Relaxed structures from a DFT study of an adlayer of (CH3)3CN on Mo/N-terminated β-Mo2N(001)

They can include metastable forms and reference structures, such as a clean host or a free molecule. Learned potentials proposed many of the starting structures, and made any amorphous part.

A slab (C20H45Mo108N59), relaxed in rev-vdW-DF2 with the first 108 atoms held:
232
Lattice="12.7318 0 0 0 12.7318 0 0 0 30" pbc="T T F"
Mo 2.132 0 6
Mo 6.376 0 6
Mo 10.62 0 6
Mo 2.132 4.244 6
Mo 6.376 4.244 6
Mo 10.62 4.244 6
Mo 2.132 8.488 6
Mo 6.376 8.488 6
Mo 10.62 8.488 6
N 0.01 0 6.094
N 4.254 0 6.094
N 8.498 0 6.094
N 0.01 4.244 6.094
N 4.254 4.244 6.094
N 8.498 4.244 6.094
N 0.01 8.488 6.094
N 4.254 8.488 6.094
N 8.498 8.488 6.094
Mo 0.01 2.122 6.189
Mo 4.254 2.122 6.189
Mo 8.498 2.122 6.189
Mo 0.01 6.366 6.189
Mo 4.254 6.366 6.189
Mo 8.498 6.366 6.189
Mo 0.01 10.61 6.189
Mo 4.254 10.61 6.189
Mo 8.498 10.61 6.189
Mo 2.132 2.122 7.997
Mo 6.376 2.122 7.997
Mo 10.62 2.122 7.997
Mo 2.132 6.366 7.997
Mo 6.376 6.366 7.997
Mo 10.62 6.366 7.997
Mo 2.132 10.61 7.997
Mo 6.376 10.61 7.997
Mo 10.62 10.61 7.997
N 2.132 0 8.091
N 6.376 0 8.091
N 10.62 0 8.091
N 2.132 4.244 8.091
N 6.376 4.244 8.091
N 10.62 4.244 8.091
N 2.132 8.488 8.091
N 6.376 8.488 8.091
N 10.62 8.488 8.091
Mo 0.01 0 8.185
Mo 4.254 0 8.185
Mo 8.498 0 8.185
Mo 0.01 4.244 8.185
Mo 4.254 4.244 8.185
Mo 8.498 4.244 8.185
Mo 0.01 8.488 8.185
Mo 4.254 8.488 8.185
Mo 8.498 8.488 8.185
Mo 0.01 2.122 9.993
Mo 4.254 2.122 9.993
Mo 8.498 2.122 9.993
Mo 0.01 6.366 9.993
Mo 4.254 6.366 9.993
Mo 8.498 6.366 9.993
Mo 0.01 10.61 9.993
Mo 4.254 10.61 9.993
Mo 8.498 10.61 9.993
N 2.132 2.122 10.088
N 6.376 2.122 10.088
N 10.62 2.122 10.088
N 2.132 6.366 10.088
N 6.376 6.366 10.088
N 10.62 6.366 10.088
N 2.132 10.61 10.088
N 6.376 10.61 10.088
N 10.62 10.61 10.088
Mo 2.132 0 10.182
Mo 6.376 0 10.182
Mo 10.62 0 10.182
Mo 2.132 4.244 10.182
Mo 6.376 4.244 10.182
Mo 10.62 4.244 10.182
Mo 2.132 8.488 10.182
Mo 6.376 8.488 10.182
Mo 10.62 8.488 10.182
Mo 0.01 0 11.99
Mo 4.254 0 11.99
Mo 8.498 0 11.99
Mo 0.01 4.244 11.99
Mo 4.254 4.244 11.99
Mo 8.498 4.244 11.99
Mo 0.01 8.488 11.99
Mo 4.254 8.488 11.99
Mo 8.498 8.488 11.99
N 0.01 2.122 12.084
N 4.254 2.122 12.084
N 8.498 2.122 12.084
N 0.01 6.366 12.084
N 4.254 6.366 12.084
N 8.498 6.366 12.084
N 0.01 10.61 12.084
N 4.254 10.61 12.084
N 8.498 10.61 12.084
Mo 2.132 2.122 12.178
Mo 6.376 2.122 12.178
Mo 10.62 2.122 12.178
Mo 2.132 6.366 12.178
Mo 6.376 6.366 12.178
Mo 10.62 6.366 12.178
Mo 2.132 10.61 12.178
Mo 6.376 10.61 12.178
Mo 10.62 10.61 12.178
N 0.024 0.005 14.049
Mo 10.599 0.006 14.136
N 0.008 4.24 14.075
N 8.504 4.238 14.06
Mo 2.127 4.269 14.131
N 4.257 4.259 14.053
N 0.009 8.506 14.068
Mo 2.128 8.509 14.121
N 4.269 8.489 14.063
N 8.504 8.487 14.099
N 4.267 12.73 14.103
N 8.5 12.73 14.068
Mo 4.314 2.109 14.185
Mo 8.54 2.1 14.214
Mo 12.642 2.145 14.244
Mo 10.63 4.217 14.187
Mo 6.377 4.269 14.159
Mo 0.062 6.375 14.166
Mo 4.315 6.375 14.185
Mo 8.441 6.398 14.226
Mo 6.379 8.443 14.239
Mo 10.639 8.481 14.217
Mo 4.169 10.63 14.164
Mo 8.578 10.607 14.184
Mo 12.725 10.605 14.249
Mo 2.142 12.69 14.188
Mo 6.392 12.712 14.171
Mo 0.004 0.036 16.033
Mo 2.301 2.115 15.973
Mo 6.17 2.103 16.012
Mo 10.659 2.108 15.982
Mo 2.016 6.374 15.972
Mo 2.299 10.627 16.002
Mo 10.662 10.595 15.977
Mo 4.152 0.025 16.142
Mo 4.244 4.036 16.052
Mo 8.491 4.367 16.068
Mo 12.688 4.541 16.106
Mo 10.395 6.34 16.137
Mo 6.636 6.366 16.074
Mo 12.71 8.218 16.095
Mo 4.287 8.726 16.064
Mo 8.42 8.803 16.133
Mo 8.495 12.469 16.081
N 2.112 4.238 16.243
N 2.144 8.513 16.23
Mo 6.337 10.621 16.204
N 6.356 0.049 16.291
N 6.367 4.228 16.279
N 10.617 4.173 16.333
N 10.583 8.49 16.343
N 10.617 12.728 16.292
N 2.03 0.005 16.36
N 6.366 8.421 16.381
N 4.105 2.146 17.258
N 0.42 6.394 17.335
N 4.267 10.605 17.283
N 8.186 10.673 17.349
N 8.543 5.97 17.41
H 10.761 11.206 18.167
H 4.091 8.123 18.392
H 7.959 3.466 18.473
H 6.177 5.399 18.502
H 1.963 9.652 18.469
H 9.095 0.246 18.646
H 4.475 4.461 18.647
H 10.374 9.478 18.563
C 4.008 2.321 18.744
H 2.732 4.068 18.694
C 4.04 10.305 18.745
C 0.433 6.441 18.826
H 11.28 7.528 18.844
C 10.171 10.524 18.823
C 8.667 10.831 18.761
H 2.846 0.477 18.909
H 1.877 1.947 18.942
H 9.646 3.867 18.898
C 8.316 5.611 18.855
H 2.577 6.01 18.943
H 5.651 8.85 18.854
H 2.136 11.376 18.884
H 5.673 0.949 19.032
H 11.68 4.848 18.976
H 12.719 8.562 18.956
C 4.572 8.893 19.032
H 6.115 2.667 19.07
C 3.717 3.785 19.081
C 8.594 4.113 19.106
H 0.629 4.289 19.094
H 6.662 7 19.125
H 2.155 7.727 19.051
C 2.54 10.37 19.073
H 7.414 12.597 19.104
C 6.853 5.92 19.198
H 7.913 8.862 19.244
H 5.776 11.485 19.23
C 8.457 12.282 19.226
C 2.828 1.504 19.287
C 1.848 6.721 19.349
C 12.279 7.603 19.286
C 5.349 1.937 19.375
C 12.671 5.099 19.382
H 9.235 7.464 19.537
C 4.777 11.296 19.639
C 7.971 9.853 19.714
H 4.248 12.248 19.699
H 10.231 6.017 19.802
C 9.208 6.404 19.809
H 10.576 10.704 19.834
H 6.957 10.17 19.965
H 4.367 8.589 20.073
H 2.361 10.129 20.136
H 8.38 3.848 20.157
H 3.725 3.95 20.173
H 6.597 5.593 20.221
H 8.734 12.398 20.287
H 2.822 1.483 20.39
H 12.18 7.639 20.385
H 5.3 1.933 20.477
H 12.607 5.115 20.483
H 1.877 6.665 20.451
H 8.536 9.752 20.655
H 4.877 10.908 20.666
H 8.828 6.323 20.841

A slab (C20H45Mo108N59), relaxed in rev-vdW-DF2 with the first 108 atoms held:
232
Lattice="12.7318 0 0 0 12.7318 0 0 0 30" pbc="T T F"
Mo 2.132 0 6
Mo 6.376 0 6
Mo 10.62 0 6
Mo 2.132 4.244 6
Mo 6.376 4.244 6
Mo 10.62 4.244 6
Mo 2.132 8.488 6
Mo 6.376 8.488 6
Mo 10.62 8.488 6
N 0.01 0 6.094
N 4.254 0 6.094
N 8.498 0 6.094
N 0.01 4.244 6.094
N 4.254 4.244 6.094
N 8.498 4.244 6.094
N 0.01 8.488 6.094
N 4.254 8.488 6.094
N 8.498 8.488 6.094
Mo 0.01 2.122 6.189
Mo 4.254 2.122 6.189
Mo 8.498 2.122 6.189
Mo 0.01 6.366 6.189
Mo 4.254 6.366 6.189
Mo 8.498 6.366 6.189
Mo 0.01 10.61 6.189
Mo 4.254 10.61 6.189
Mo 8.498 10.61 6.189
Mo 2.132 2.122 7.997
Mo 6.376 2.122 7.997
Mo 10.62 2.122 7.997
Mo 2.132 6.366 7.997
Mo 6.376 6.366 7.997
Mo 10.62 6.366 7.997
Mo 2.132 10.61 7.997
Mo 6.376 10.61 7.997
Mo 10.62 10.61 7.997
N 2.132 0 8.091
N 6.376 0 8.091
N 10.62 0 8.091
N 2.132 4.244 8.091
N 6.376 4.244 8.091
N 10.62 4.244 8.091
N 2.132 8.488 8.091
N 6.376 8.488 8.091
N 10.62 8.488 8.091
Mo 0.01 0 8.185
Mo 4.254 0 8.185
Mo 8.498 0 8.185
Mo 0.01 4.244 8.185
Mo 4.254 4.244 8.185
Mo 8.498 4.244 8.185
Mo 0.01 8.488 8.185
Mo 4.254 8.488 8.185
Mo 8.498 8.488 8.185
Mo 0.01 2.122 9.993
Mo 4.254 2.122 9.993
Mo 8.498 2.122 9.993
Mo 0.01 6.366 9.993
Mo 4.254 6.366 9.993
Mo 8.498 6.366 9.993
Mo 0.01 10.61 9.993
Mo 4.254 10.61 9.993
Mo 8.498 10.61 9.993
N 2.132 2.122 10.088
N 6.376 2.122 10.088
N 10.62 2.122 10.088
N 2.132 6.366 10.088
N 6.376 6.366 10.088
N 10.62 6.366 10.088
N 2.132 10.61 10.088
N 6.376 10.61 10.088
N 10.62 10.61 10.088
Mo 2.132 0 10.182
Mo 6.376 0 10.182
Mo 10.62 0 10.182
Mo 2.132 4.244 10.182
Mo 6.376 4.244 10.182
Mo 10.62 4.244 10.182
Mo 2.132 8.488 10.182
Mo 6.376 8.488 10.182
Mo 10.62 8.488 10.182
Mo 0.01 0 11.99
Mo 4.254 0 11.99
Mo 8.498 0 11.99
Mo 0.01 4.244 11.99
Mo 4.254 4.244 11.99
Mo 8.498 4.244 11.99
Mo 0.01 8.488 11.99
Mo 4.254 8.488 11.99
Mo 8.498 8.488 11.99
N 0.01 2.122 12.084
N 4.254 2.122 12.084
N 8.498 2.122 12.084
N 0.01 6.366 12.084
N 4.254 6.366 12.084
N 8.498 6.366 12.084
N 0.01 10.61 12.084
N 4.254 10.61 12.084
N 8.498 10.61 12.084
Mo 2.132 2.122 12.178
Mo 6.376 2.122 12.178
Mo 10.62 2.122 12.178
Mo 2.132 6.366 12.178
Mo 6.376 6.366 12.178
Mo 10.62 6.366 12.178
Mo 2.132 10.61 12.178
Mo 6.376 10.61 12.178
Mo 10.62 10.61 12.178
Mo 10.616 0.005 14.018
N 8.492 4.256 14.037
Mo 2.136 12.728 14.003
N 0.007 0.001 14.117
N 8.483 0.016 14.059
N 0.013 4.244 14.085
N 4.244 4.244 14.062
Mo 6.362 4.275 14.137
N 0.009 8.495 14.079
N 4.254 8.492 14.097
N 8.481 8.489 14.062
Mo 10.62 8.469 14.122
N 4.264 12.729 14.065
Mo 6.381 0.003 14.196
Mo 4.248 2.104 14.204
Mo 2.12 4.232 14.193
Mo 10.644 4.234 14.161
Mo 4.286 6.393 14.213
Mo 8.432 6.391 14.202
Mo 12.701 6.375 14.169
Mo 6.382 8.425 14.244
Mo 2.112 8.465 14.221
Mo 0.024 10.619 14.245
Mo 4.14 10.607 14.173
Mo 8.6 10.614 14.161
Mo 0.02 2.123 14.262
Mo 8.493 2.135 14.254
Mo 2.106 2.125 15.944
Mo 10.581 2.126 15.947
Mo 2.102 10.601 15.936
Mo 10.556 10.623 15.918
Mo 6.381 2.12 15.974
Mo 8.497 4.295 16.019
Mo 10.704 6.372 15.985
N 10.614 0.019 16.11
Mo 4.323 4.353 16.07
Mo 0.027 4.542 16.109
Mo 2.394 6.342 16.122
Mo 6.157 6.369 16.084
Mo 0.074 8.216 16.101
Mo 8.497 8.741 16.073
Mo 4.3 8.769 16.127
Mo 4.321 12.499 16.066
Mo 8.457 12.521 16.067
N 2.17 12.723 16.095
N 10.635 8.521 16.234
Mo 6.395 10.627 16.234
Mo 0.035 0.102 16.347
N 2.148 4.185 16.324
N 6.43 4.216 16.3
N 10.6 4.215 16.305
N 6.385 0.094 16.361
N 6.394 8.43 16.38
N 2.167 8.489 16.361
N 12.293 6.406 17.329
N 8.316 10.639 17.255
N 4.575 10.653 17.34
N 4.274 5.996 17.364
N 0.016 0.428 18.085
H 1.954 11.143 18.131
H 3.539 0.292 18.35
H 10.599 9.752 18.415
H 10.599 11.547 18.536
H 11.241 2.532 18.604
H 1.126 2.733 18.63
H 6.641 5.427 18.65
H 2.465 9.459 18.572
C 8.623 10.615 18.717
C 4.074 10.924 18.73
H 4.883 3.634 18.756
C 4.488 5.793 18.834
C 12.187 6.48 18.817
H 10.186 7.332 18.815
C 2.597 10.522 18.804
H 5.22 0.06 18.927
H 10.211 5.555 18.938
H 6.202 7.145 18.904
H 8.584 8.452 18.878
H 12.342 8.656 18.881
C 10.14 10.62 18.92
H 8.52 0.04 18.965
H 3.16 4.058 18.971
H 1.152 5.131 19.04
H 1.171 7.809 18.991
C 4.187 12.43 19.028
H 7.001 9.213 19.069
C 4.187 4.339 19.246
H 12.29 4.356 19.154
C 5.953 6.109 19.179
H 3.623 7.741 19.209
H 6.97 11.951 19.197
C 10.716 6.48 19.26
C 0.121 7.774 19.304
C 8.06 9.321 19.312
H 10.488 1.106 19.373
C 12.669 1.068 19.37
C 11.324 1.816 19.443
C 0.131 5.254 19.426
C 8.045 11.867 19.386
H 2.07 1.482 19.49
C 1.124 2.041 19.488
H 4.976 9.108 19.534
H 2.536 6.386 19.564
C 3.574 6.726 19.624
C 4.822 10.153 19.825
H 2.179 10.702 19.808
H 10.396 10.537 19.99
H 5.797 10.6 20.038
H 3.845 12.654 20.053
H 4.299 4.214 20.337
H 6.14 5.989 20.26
H 11.228 2.379 20.386
H 1.068 2.632 20.416
H 10.639 6.557 20.359
H 0.082 7.862 20.404
H 8.19 9.279 20.406
H 11.952 12.028 20.435
C 0.016 0.046 20.519
H 0.172 5.312 20.527
H 8.223 11.862 20.474
H 0.985 12.261 20.506
H 3.861 6.768 20.688
H 4.239 10.162 20.76
H 12.645 0.561 21.486

A slab (C20H45Mo108N59), relaxed in rev-vdW-DF2 with the first 108 atoms held:
232
Lattice="12.7318 0 0 0 12.7318 0 0 0 30" pbc="T T F"
Mo 2.132 0 6
Mo 6.376 0 6
Mo 10.62 0 6
Mo 2.132 4.244 6
Mo 6.376 4.244 6
Mo 10.62 4.244 6
Mo 2.132 8.488 6
Mo 6.376 8.488 6
Mo 10.62 8.488 6
N 0.01 0 6.094
N 4.254 0 6.094
N 8.498 0 6.094
N 0.01 4.244 6.094
N 4.254 4.244 6.094
N 8.498 4.244 6.094
N 0.01 8.488 6.094
N 4.254 8.488 6.094
N 8.498 8.488 6.094
Mo 0.01 2.122 6.189
Mo 4.254 2.122 6.189
Mo 8.498 2.122 6.189
Mo 0.01 6.366 6.189
Mo 4.254 6.366 6.189
Mo 8.498 6.366 6.189
Mo 0.01 10.61 6.189
Mo 4.254 10.61 6.189
Mo 8.498 10.61 6.189
Mo 2.132 2.122 7.997
Mo 6.376 2.122 7.997
Mo 10.62 2.122 7.997
Mo 2.132 6.366 7.997
Mo 6.376 6.366 7.997
Mo 10.62 6.366 7.997
Mo 2.132 10.61 7.997
Mo 6.376 10.61 7.997
Mo 10.62 10.61 7.997
N 2.132 0 8.091
N 6.376 0 8.091
N 10.62 0 8.091
N 2.132 4.244 8.091
N 6.376 4.244 8.091
N 10.62 4.244 8.091
N 2.132 8.488 8.091
N 6.376 8.488 8.091
N 10.62 8.488 8.091
Mo 0.01 0 8.185
Mo 4.254 0 8.185
Mo 8.498 0 8.185
Mo 0.01 4.244 8.185
Mo 4.254 4.244 8.185
Mo 8.498 4.244 8.185
Mo 0.01 8.488 8.185
Mo 4.254 8.488 8.185
Mo 8.498 8.488 8.185
Mo 0.01 2.122 9.993
Mo 4.254 2.122 9.993
Mo 8.498 2.122 9.993
Mo 0.01 6.366 9.993
Mo 4.254 6.366 9.993
Mo 8.498 6.366 9.993
Mo 0.01 10.61 9.993
Mo 4.254 10.61 9.993
Mo 8.498 10.61 9.993
N 2.132 2.122 10.088
N 6.376 2.122 10.088
N 10.62 2.122 10.088
N 2.132 6.366 10.088
N 6.376 6.366 10.088
N 10.62 6.366 10.088
N 2.132 10.61 10.088
N 6.376 10.61 10.088
N 10.62 10.61 10.088
Mo 2.132 0 10.182
Mo 6.376 0 10.182
Mo 10.62 0 10.182
Mo 2.132 4.244 10.182
Mo 6.376 4.244 10.182
Mo 10.62 4.244 10.182
Mo 2.132 8.488 10.182
Mo 6.376 8.488 10.182
Mo 10.62 8.488 10.182
Mo 0.01 0 11.99
Mo 4.254 0 11.99
Mo 8.498 0 11.99
Mo 0.01 4.244 11.99
Mo 4.254 4.244 11.99
Mo 8.498 4.244 11.99
Mo 0.01 8.488 11.99
Mo 4.254 8.488 11.99
Mo 8.498 8.488 11.99
N 0.01 2.122 12.084
N 4.254 2.122 12.084
N 8.498 2.122 12.084
N 0.01 6.366 12.084
N 4.254 6.366 12.084
N 8.498 6.366 12.084
N 0.01 10.61 12.084
N 4.254 10.61 12.084
N 8.498 10.61 12.084
Mo 2.132 2.122 12.178
Mo 6.376 2.122 12.178
Mo 10.62 2.122 12.178
Mo 2.132 6.366 12.178
Mo 6.376 6.366 12.178
Mo 10.62 6.366 12.178
Mo 2.132 10.61 12.178
Mo 6.376 10.61 12.178
Mo 10.62 10.61 12.178
Mo 10.624 0.006 14.019
N 0.016 12.716 14.045
N 8.485 12.73 14.027
N 4.242 0.007 14.113
Mo 6.379 4.235 14.146
N 8.505 4.237 14.069
N 12.724 4.238 14.091
N 4.246 4.26 14.063
N 0.002 8.485 14.067
N 4.255 8.488 14.058
N 8.502 8.493 14.068
Mo 6.367 0.009 14.195
Mo 4.234 2.115 14.193
Mo 8.5 2.133 14.21
Mo 12.695 2.143 14.239
Mo 2.117 4.239 14.186
Mo 10.617 4.207 14.228
Mo 0.116 6.365 14.186
Mo 4.247 6.376 14.21
Mo 8.398 6.366 14.167
Mo 2.119 8.495 14.153
Mo 6.379 8.482 14.165
Mo 10.617 8.489 14.17
Mo 4.217 10.637 14.184
Mo 8.586 10.602 14.233
Mo 12.683 10.607 14.245
Mo 2.087 12.725 14.204
Mo 8.451 0.017 16.011
Mo 2.343 2.114 16.036
Mo 6.194 2.104 15.988
Mo 2.186 6.376 15.96
Mo 6.452 6.364 15.963
Mo 2.33 10.635 16.001
Mo 6.201 10.627 16.009
Mo 10.584 10.588 15.954
Mo 10.748 2.06 16.096
Mo 4.253 4.064 16.064
Mo 8.515 4.484 16.076
Mo 12.709 4.557 16.129
Mo -0.001 8.236 16.078
Mo 8.478 8.264 16.081
Mo 4.255 8.699 16.054
N 10.546 12.642 16.086
Mo 12.688 0.211 16.163
Mo 10.581 6.372 16.238
Mo 4.277 12.726 16.158
N 2.095 0 16.348
N 2.116 4.276 16.305
N 6.382 4.254 16.26
N 2.126 8.487 16.268
N 6.369 8.479 16.292
N 10.613 8.551 16.322
N 6.418 0.007 16.364
N 10.618 4.154 16.384
N 4.317 2.154 17.294
N 8.635 6.362 17.267
N 4.352 10.596 17.255
N 12.352 6.432 17.395
N 11.975 1.367 17.617
H 2.22 6.897 18.131
H 0.62 8.91 18.226
H 4.494 4.641 18.373
H 6.274 6.915 18.425
H 6.626 3.052 18.515
H 1.311 2.618 18.681
H 12.632 3.688 18.693
H 6.526 5.158 18.656
C 8.357 6.322 18.738
H 3.754 8.329 18.659
C 4.37 10.432 18.747
C 4.531 2.456 18.762
H 1.657 5.308 18.77
C 0.107 6.817 18.767
H 5.521 8.594 18.811
H 6.405 1.332 18.914
H 2.957 3.938 18.945
C 1.573 6.393 18.887
C 12.728 8.345 18.95
H 11.688 8.689 18.859
H 2.799 11.925 18.936
C 12.161 1.615 19.038
H 8.548 4.179 18.969
H 10.093 5.039 19.018
C 6.853 6.154 18.977
H 8.178 8.473 18.991
H 2.225 10.249 18.958
H 6.51 10.691 19.014
H 5.62 12.213 18.959
C 6.024 2.345 19.108
C 4.045 3.883 19.05
H 9.843 7.877 19.107
C 4.535 8.956 19.125
H 0.971 0.089 19.184
C 0.359 2.819 19.195
H 10.333 2.779 19.19
H 2.708 1.421 19.343
C 9.048 5.093 19.335
C 3.031 10.92 19.302
C 5.574 11.184 19.331
C 8.804 7.645 19.371
H 10.127 1.051 19.559
H 12.073 12.253 19.608
C 0.04 0.368 19.695
H 4.194 0.524 19.709
C 3.746 1.518 19.678
C 10.798 1.915 19.681
H 12.017 5.096 19.863
H 2.009 6.677 19.86
H 0.371 8.645 19.943
C 12.092 6.183 19.951
H 6.597 6.268 20.045
H 4.314 4.196 20.073
H 11.087 6.598 20.057
H 6.197 2.573 20.175
H 0.56 3.075 20.249
H 4.454 8.821 20.217
H 8.999 5.084 20.436
H 3.018 10.93 20.405
H 5.546 11.2 20.433
H 8.706 7.623 20.469
H 3.738 1.911 20.709
H 0.258 0.54 20.762
H 10.906 2.131 20.758
H 12.641 6.407 20.88

A slab (C20H45Mo108N59), relaxed in rev-vdW-DF2 with the first 108 atoms held:
232
Lattice="12.7318 0 0 0 12.7318 0 0 0 30" pbc="T T F"
Mo 2.132 0 6
Mo 6.376 0 6
Mo 10.62 0 6
Mo 2.132 4.244 6
Mo 6.376 4.244 6
Mo 10.62 4.244 6
Mo 2.132 8.488 6
Mo 6.376 8.488 6
Mo 10.62 8.488 6
N 0.01 0 6.094
N 4.254 0 6.094
N 8.498 0 6.094
N 0.01 4.244 6.094
N 4.254 4.244 6.094
N 8.498 4.244 6.094
N 0.01 8.488 6.094
N 4.254 8.488 6.094
N 8.498 8.488 6.094
Mo 0.01 2.122 6.189
Mo 4.254 2.122 6.189
Mo 8.498 2.122 6.189
Mo 0.01 6.366 6.189
Mo 4.254 6.366 6.189
Mo 8.498 6.366 6.189
Mo 0.01 10.61 6.189
Mo 4.254 10.61 6.189
Mo 8.498 10.61 6.189
Mo 2.132 2.122 7.997
Mo 6.376 2.122 7.997
Mo 10.62 2.122 7.997
Mo 2.132 6.366 7.997
Mo 6.376 6.366 7.997
Mo 10.62 6.366 7.997
Mo 2.132 10.61 7.997
Mo 6.376 10.61 7.997
Mo 10.62 10.61 7.997
N 2.132 0 8.091
N 6.376 0 8.091
N 10.62 0 8.091
N 2.132 4.244 8.091
N 6.376 4.244 8.091
N 10.62 4.244 8.091
N 2.132 8.488 8.091
N 6.376 8.488 8.091
N 10.62 8.488 8.091
Mo 0.01 0 8.185
Mo 4.254 0 8.185
Mo 8.498 0 8.185
Mo 0.01 4.244 8.185
Mo 4.254 4.244 8.185
Mo 8.498 4.244 8.185
Mo 0.01 8.488 8.185
Mo 4.254 8.488 8.185
Mo 8.498 8.488 8.185
Mo 0.01 2.122 9.993
Mo 4.254 2.122 9.993
Mo 8.498 2.122 9.993
Mo 0.01 6.366 9.993
Mo 4.254 6.366 9.993
Mo 8.498 6.366 9.993
Mo 0.01 10.61 9.993
Mo 4.254 10.61 9.993
Mo 8.498 10.61 9.993
N 2.132 2.122 10.088
N 6.376 2.122 10.088
N 10.62 2.122 10.088
N 2.132 6.366 10.088
N 6.376 6.366 10.088
N 10.62 6.366 10.088
N 2.132 10.61 10.088
N 6.376 10.61 10.088
N 10.62 10.61 10.088
Mo 2.132 0 10.182
Mo 6.376 0 10.182
Mo 10.62 0 10.182
Mo 2.132 4.244 10.182
Mo 6.376 4.244 10.182
Mo 10.62 4.244 10.182
Mo 2.132 8.488 10.182
Mo 6.376 8.488 10.182
Mo 10.62 8.488 10.182
Mo 0.01 0 11.99
Mo 4.254 0 11.99
Mo 8.498 0 11.99
Mo 0.01 4.244 11.99
Mo 4.254 4.244 11.99
Mo 8.498 4.244 11.99
Mo 0.01 8.488 11.99
Mo 4.254 8.488 11.99
Mo 8.498 8.488 11.99
N 0.01 2.122 12.084
N 4.254 2.122 12.084
N 8.498 2.122 12.084
N 0.01 6.366 12.084
N 4.254 6.366 12.084
N 8.498 6.366 12.084
N 0.01 10.61 12.084
N 4.254 10.61 12.084
N 8.498 10.61 12.084
Mo 2.132 2.122 12.178
Mo 6.376 2.122 12.178
Mo 10.62 2.122 12.178
Mo 2.132 6.366 12.178
Mo 6.376 6.366 12.178
Mo 10.62 6.366 12.178
Mo 2.132 10.61 12.178
Mo 6.376 10.61 12.178
Mo 10.62 10.61 12.178
N 0.032 0.003 14.046
N 8.513 0.001 14.067
Mo 10.607 0 14.12
N 0.007 4.234 14.075
N 8.503 4.24 14.063
Mo 2.125 4.265 14.134
N 4.257 4.254 14.054
N 0.014 8.501 14.07
Mo 2.134 8.498 14.116
N 4.271 8.477 14.062
N 8.511 8.489 14.105
N 4.277 12.728 14.11
Mo 6.412 0.004 14.168
Mo 4.31 2.105 14.184
Mo 8.553 2.103 14.206
Mo 10.628 4.219 14.187
Mo 6.377 4.268 14.168
Mo 0.06 6.373 14.166
Mo 4.322 6.363 14.19
Mo 8.446 6.399 14.23
Mo 6.383 8.444 14.229
Mo 10.643 8.494 14.225
Mo 0.059 10.594 14.214
Mo 4.244 10.62 14.188
Mo 8.569 10.608 14.172
Mo 2.152 12.697 14.19
Mo 12.646 2.134 14.252
Mo 2.298 2.113 15.973
Mo 6.159 2.085 16.017
Mo 10.659 2.111 15.981
Mo 2.013 6.367 15.971
Mo 2.296 10.62 15.979
Mo 10.525 10.615 16.018
Mo 12.724 12.713 16.029
Mo 4.125 0.025 16.15
Mo 4.234 4.031 16.052
Mo 8.478 4.37 16.072
Mo 12.683 4.534 16.103
Mo 6.629 6.377 16.063
Mo 12.686 8.208 16.1
Mo 4.258 8.686 16.063
Mo 8.45 8.783 16.139
Mo 6.201 10.631 16.084
Mo 8.502 12.486 16.082
N 2.104 4.229 16.248
Mo 10.4 6.332 16.151
N 2.124 8.501 16.224
N 6.363 0.008 16.288
N 10.637 0.029 16.288
N 6.353 4.231 16.283
N 10.608 4.171 16.335
N 6.378 8.472 16.367
N 10.595 8.458 16.362
N 2.017 12.722 16.364
N 4.145 2.106 17.25
N 0.419 6.381 17.335
N 4.267 10.607 17.279
N 8.894 10.679 17.327
N 8.555 5.975 17.416
H 4.059 8.105 18.337
H 7.887 3.475 18.413
H 6.17 5.537 18.501
H 1.981 9.643 18.479
H 4.574 4.396 18.642
C 4.069 2.269 18.739
H 2.822 4.037 18.713
C 4.062 10.283 18.741
H 9.394 0.261 18.785
C 0.467 6.381 18.826
H 5.639 8.772 18.82
C 9.018 10.84 18.81
H 11.163 11.259 18.833
H 7.658 12.558 18.841
H 2.909 0.43 18.922
H 1.935 1.901 18.926
H 9.584 3.8 18.865
C 8.325 5.595 18.855
H 2.623 5.986 18.862
H 11.319 7.468 18.894
H 2.163 11.364 18.902
H 5.713 0.864 19
H 0.69 4.222 19.025
H 11.733 4.765 18.961
H 0.031 8.488 19.044
C 4.561 8.851 18.993
H 10.747 9.533 18.976
H 6.183 2.574 19.056
C 3.807 3.735 19.085
C 8.539 4.081 19.068
H 2.169 7.685 19.076
C 2.565 10.356 19.084
C 6.883 5.974 19.221
H 6.766 7.065 19.206
H 8.29 8.837 19.156
H 7.035 10.079 19.177
H 5.794 11.501 19.248
C 8.661 12.283 19.204
C 2.884 1.463 19.284
C 1.891 6.658 19.326
C 12.318 7.521 19.338
C 10.45 10.544 19.276
C 5.407 1.853 19.355
C 12.73 5.016 19.352
C 8.062 9.862 19.482
H 9.313 7.384 19.627
C 4.82 11.233 19.674
H 10.272 5.896 19.773
C 9.262 6.309 19.829
H 4.263 12.157 19.846
H 4.342 8.527 20.025
H 8.304 3.795 20.109
H 2.392 10.11 20.146
H 3.832 3.901 20.176
H 6.609 5.609 20.226
H 8.669 12.406 20.301
H 2.87 1.458 20.387
H 1.951 6.543 20.423
H 12.221 7.513 20.438
H 10.523 10.62 20.375
H 5.365 1.838 20.458
H 12.69 4.999 20.454
H 8.123 9.904 20.582
H 4.992 10.762 20.655
H 8.903 6.173 20.863
